Relaxed structures from a DFT study of Ag at the Σ5 (210)[001] symmetric tilt grain boundary in bcc Mo

They can include metastable forms and reference structures, such as a clean host or a free molecule. Learned potentials proposed many of the starting structures, and made any amorphous part.

A bicrystal and its third vector (AgMo145), relaxed in r2SCAN:
146
Lattice="12.6031 0 0.0093 0 7.0453 -0.0006 0.0194 -0.0023 26.2104" pbc="T T T"
Mo 9.461 1.692 0.005
Mo 4.417 1.774 0.123
Mo 6.974 1.765 0.297
Mo 2.403 4.189 1.03
Mo 5.537 4.226 1.045
Mo 8.644 4.187 1.042
Mo 11.812 4.158 1.012
Mo 10.289 6.406 1.44
Mo 0.781 6.452 1.397
Mo 7.124 6.349 1.51
Mo 3.926 6.384 1.47
Mo 11.822 1.424 2.279
Mo 2.431 1.41 2.36
Mo 5.535 1.392 2.483
Mo 8.664 1.398 2.458
Mo 0.812 3.529 3.025
Mo 10.243 3.532 3.046
Mo 3.975 3.539 3.065
Mo 7.096 3.533 3.094
Mo 2.382 5.666 3.693
Mo 5.533 5.66 3.74
Mo 8.685 5.659 3.729
Mo 11.835 5.669 3.665
Mo 0.803 0.694 4.4
Mo 3.951 0.701 4.449
Mo 10.267 0.698 4.433
Mo 7.11 0.699 4.469
Mo 2.381 2.834 5.13
Mo 11.834 2.833 5.111
Mo 5.535 2.84 5.195
Mo 8.683 2.836 5.181
Mo 0.805 4.94 5.809
Mo 3.958 4.943 5.84
Mo 10.259 4.937 5.827
Mo 7.11 4.948 5.87
Mo 2.381 0.004 6.527
Mo 11.832 0.004 6.513
Mo 5.533 0.005 6.579
Mo 8.687 0.002 6.573
Mo 0.805 2.105 7.223
Mo 3.956 2.111 7.267
Mo 7.109 2.117 7.283
Mo 10.26 2.109 7.258
Mo 2.38 4.215 7.914
Mo 11.834 4.213 7.906
Mo 5.534 4.216 7.97
Mo 8.684 4.215 7.963
Mo 0.805 6.356 8.627
Mo 3.962 6.355 8.661
Mo 7.109 6.365 8.705
Mo 10.255 6.352 8.653
Mo 2.379 1.387 9.372
Mo 5.529 1.385 9.444
Mo 8.691 1.385 9.437
Mo 11.835 1.386 9.366
Mo 0.806 3.517 10
Mo 3.931 3.519 10.038
Mo 10.285 3.518 10.031
Mo 7.108 3.529 10.073
Mo 2.367 5.658 10.635
Mo 11.848 5.658 10.634
Mo 5.439 5.619 10.734
Mo 8.778 5.619 10.731
Mo 0.804 0.704 11.583
Mo 4.026 0.658 11.634
Mo 10.19 0.659 11.628
Ag 7.109 0.575 12.053
Mo 2.36 2.834 12.054
Mo 11.855 2.836 12.052
Mo 5.485 2.948 12.083
Mo 8.73 2.95 12.08
Mo 0.809 5.262 12.795
Mo 3.319 5.301 13.048
Mo 10.904 5.303 13.049
Mo 5.802 5.263 13.315
Mo 8.415 5.26 13.312
Mo 3.989 2.846 14.145
Mo 10.223 2.844 14.141
Mo 0.804 2.88 14.112
Mo 7.107 2.831 14.159
Mo 2.343 0.609 14.528
Mo 11.873 0.612 14.522
Mo 5.492 0.676 14.677
Mo 8.723 0.674 14.674
Mo 0.805 5.618 15.366
Mo 3.991 5.642 15.526
Mo 10.222 5.642 15.523
Mo 7.107 5.677 15.591
Mo 2.391 3.515 16.14
Mo 11.822 3.516 16.135
Mo 5.549 3.522 16.192
Mo 8.663 3.522 16.188
Mo 0.806 1.376 16.767
Mo 3.957 1.389 16.829
Mo 10.256 1.39 16.823
Mo 7.106 1.399 16.87
Mo 2.376 6.351 17.525
Mo 11.839 6.352 17.52
Mo 5.529 6.346 17.587
Mo 8.683 6.346 17.582
Mo 0.806 4.217 18.217
Mo 3.954 4.215 18.273
Mo 7.105 4.213 18.314
Mo 10.26 4.215 18.265
Mo 2.379 2.113 18.933
Mo 11.837 2.111 18.927
Mo 5.529 2.107 18.973
Mo 8.682 2.106 18.968
Mo 0.809 0.003 19.62
Mo 3.954 0.003 19.668
Mo 7.104 0 19.707
Mo 10.259 0.002 19.656
Mo 11.835 4.943 20.348
Mo 2.381 4.944 20.358
Mo 5.531 4.935 20.401
Mo 8.681 4.936 20.394
Mo 0.807 2.838 21.007
Mo 10.259 2.832 21.045
Mo 3.954 2.833 21.066
Mo 7.105 2.831 21.104
Mo 11.834 0.697 21.743
Mo 2.386 0.699 21.757
Mo 5.532 0.695 21.808
Mo 8.673 0.692 21.794
Mo 0.807 5.658 22.464
Mo 3.955 5.666 22.506
Mo 10.257 5.657 22.491
Mo 7.103 5.666 22.552
Mo 2.363 3.539 23.137
Mo 11.848 3.53 23.121
Mo 5.525 3.53 23.184
Mo 8.697 3.529 23.175
Mo 0.804 1.389 23.723
Mo 3.907 1.408 23.836
Mo 10.28 1.396 23.764
Mo 7.115 1.422 23.937
Mo 2.412 6.377 24.731
Mo 11.814 6.351 24.703
Mo 5.558 6.441 24.81
Mo 8.651 6.405 24.789
Mo 7.129 4.148 25.203
Mo 0.805 4.225 25.164
Mo 3.934 4.19 25.174
Mo 10.3 4.182 25.174
Mo 11.99 1.764 25.925
Mo 1.953 1.764 26.07

A bicrystal and its third vector (Mo146), relaxed in r2SCAN:
146
Lattice="12.6031 0 0 0 7.0453 0 0 0 26.1922" pbc="T T T"
Mo 9.452 1.681 0
Mo 4.404 1.77 0.129
Mo 6.965 1.765 0.293
Mo 2.406 4.189 1.034
Mo 5.538 4.224 1.045
Mo 8.646 4.181 1.039
Mo 11.815 4.152 1.009
Mo 0.782 6.443 1.399
Mo 10.293 6.404 1.432
Mo 7.128 6.345 1.509
Mo 3.928 6.378 1.475
Mo 11.829 1.421 2.276
Mo 2.437 1.408 2.369
Mo 5.538 1.387 2.483
Mo 8.667 1.394 2.452
Mo 0.817 3.528 3.025
Mo 10.248 3.528 3.041
Mo 3.979 3.538 3.07
Mo 7.098 3.528 3.091
Mo 2.387 5.663 3.699
Mo 5.536 5.657 3.743
Mo 8.688 5.655 3.723
Mo 11.841 5.665 3.661
Mo 0.809 0.693 4.4
Mo 3.956 0.698 4.45
Mo 10.272 0.691 4.423
Mo 7.112 0.696 4.47
Mo 2.387 2.831 5.138
Mo 11.839 2.828 5.109
Mo 5.537 2.837 5.198
Mo 8.687 2.831 5.173
Mo 0.809 4.936 5.808
Mo 3.961 4.943 5.847
Mo 10.263 4.935 5.823
Mo 7.112 4.942 5.864
Mo 2.387 0.002 6.534
Mo 11.838 7.044 6.509
Mo 5.536 0.002 6.587
Mo 8.689 7.044 6.562
Mo 0.81 2.103 7.232
Mo 10.263 2.102 7.249
Mo 3.962 2.111 7.273
Mo 7.111 2.109 7.288
Mo 2.386 4.214 7.923
Mo 11.838 4.209 7.898
Mo 5.537 4.217 7.987
Mo 8.688 4.214 7.958
Mo 0.811 6.349 8.626
Mo 10.257 6.347 8.646
Mo 3.971 6.355 8.673
Mo 7.11 6.352 8.696
Mo 2.387 1.39 9.373
Mo 5.54 1.38 9.435
Mo 8.689 1.382 9.398
Mo 11.838 1.389 9.353
Mo 0.797 3.518 10.005
Mo 10.281 3.508 10.026
Mo 3.946 3.517 10.055
Mo 7.118 3.517 10.072
Mo 2.365 5.652 10.644
Mo 11.839 5.659 10.614
Mo 8.738 5.637 10.727
Mo 5.528 5.624 10.82
Mo 0.826 0.7 11.587
Mo 10.229 0.667 11.621
Mo 3.991 0.641 11.664
Mo 7.084 0.602 11.697
Mo 11.839 2.822 12.051
Mo 2.344 2.864 12.057
Mo 5.514 2.893 12.087
Mo 8.708 2.857 12.062
Mo 0.664 5.281 12.803
Mo 10.705 5.275 12.967
Mo 3.151 5.365 13.096
Mo 8.199 5.275 13.226
Mo 5.638 5.281 13.389
Mo 7.066 2.822 14.141
Mo 0.788 2.893 14.105
Mo 3.957 2.864 14.135
Mo 10.197 2.857 14.13
Mo 2.31 0.641 14.528
Mo 11.821 0.602 14.495
Mo 5.475 0.7 14.605
Mo 8.675 0.667 14.571
Mo 0.774 5.624 15.372
Mo 10.167 5.637 15.465
Mo 3.936 5.652 15.548
Mo 7.066 5.659 15.579
Mo 2.356 3.517 16.137
Mo 11.786 3.517 16.121
Mo 5.505 3.518 16.187
Mo 8.624 3.508 16.166
Mo 0.762 1.38 16.757
Mo 3.915 1.39 16.82
Mo 7.067 1.389 16.839
Mo 10.216 1.382 16.795
Mo 8.647 6.347 17.546
Mo 2.331 6.355 17.519
Mo 11.794 6.352 17.496
Mo 5.491 6.349 17.566
Mo 0.764 4.217 18.205
Mo 10.217 4.214 18.234
Mo 3.916 4.214 18.269
Mo 7.066 4.209 18.295
Mo 2.34 2.111 18.92
Mo 8.642 2.102 18.943
Mo 11.794 2.109 18.904
Mo 5.491 2.103 18.96
Mo 0.766 0.002 19.605
Mo 10.216 7.044 19.63
Mo 3.914 0.002 19.658
Mo 7.067 7.044 19.683
Mo 2.34 4.943 20.345
Mo 11.793 4.942 20.328
Mo 5.492 4.936 20.384
Mo 8.641 4.935 20.369
Mo 0.765 2.837 20.994
Mo 10.217 2.831 21.02
Mo 3.915 2.831 21.054
Mo 7.066 2.828 21.083
Mo 2.346 0.698 21.742
Mo 11.792 0.696 21.722
Mo 5.493 0.693 21.792
Mo 8.632 0.691 21.77
Mo 0.766 5.657 22.449
Mo 3.914 5.663 22.494
Mo 7.063 5.665 22.531
Mo 10.216 5.655 22.469
Mo 2.322 3.538 23.122
Mo 11.806 3.528 23.101
Mo 5.485 3.528 23.168
Mo 8.657 3.528 23.151
Mo 0.764 1.387 23.71
Mo 10.238 1.394 23.74
Mo 3.865 1.408 23.823
Mo 7.075 1.421 23.916
Mo 11.777 6.345 24.683
Mo 2.374 6.378 24.717
Mo 5.519 6.443 24.793
Mo 8.612 6.404 24.76
Mo 0.764 4.224 25.147
Mo 3.895 4.189 25.158
Mo 7.089 4.152 25.183
Mo 10.259 4.181 25.153
Mo 11.939 1.765 25.899
Mo 1.898 1.77 26.063
